Relaxed structures: phosphorene on WSTe

In the stack, the two sheets are strained by up to about 3% to share a cell.

The stack (P24S10Te10W10), relaxed in r2SCAN+rVV10:
54
Lattice="5.7195 0 0 0.0919 16.3815 0 0 0 23.1922" pbc="T T F"
S 3.814 -0.001 6.977
S 0.964 1.637 6.977
S 3.832 3.276 6.977
S 0.982 4.913 6.977
S 3.851 6.552 6.977
S 1 8.19 6.977
S 3.87 9.828 6.976
S 1.018 11.466 6.977
S 3.888 13.104 6.976
S 1.038 14.742 6.976
W 5.718 0.003 8.473
W 2.866 1.639 8.476
W 5.735 3.277 8.475
W 2.884 4.917 8.475
W 5.754 6.553 8.475
W 2.905 8.193 8.473
W 5.773 9.832 8.475
W 2.921 11.467 8.475
W 5.79 13.106 8.475
W 2.941 14.745 8.474
Te 3.818 -0.001 10.399
Te 0.963 1.638 10.402
Te 3.832 3.277 10.394
Te 0.98 4.911 10.397
Te 3.85 6.555 10.4
Te 1.003 8.19 10.392
Te 3.869 9.828 10.398
Te 1.018 11.468 10.402
Te 3.885 13.102 10.396
Te 1.036 14.746 10.393
P 2.816 0.43 14.116
P 2.583 2.64 14.112
P 4.745 3.157 14.114
P 4.506 5.368 14.114
P 0.944 5.893 14.118
P 0.703 8.103 14.122
P 2.863 8.618 14.109
P 2.63 10.831 14.111
P 4.788 11.351 14.112
P 4.552 13.564 14.118
P 0.991 14.076 14.119
P 0.751 16.29 14.11
P 5.675 0.43 16.184
P 5.445 2.639 16.185
P 1.879 3.163 16.185
P 1.647 5.37 16.188
P 3.8 5.892 16.186
P 3.569 8.099 16.184
P 5.722 8.622 16.19
P 5.491 10.831 16.186
P 1.924 11.353 16.185
P 1.693 13.56 16.189
P 3.847 14.083 16.189
P 3.614 16.289 16.188
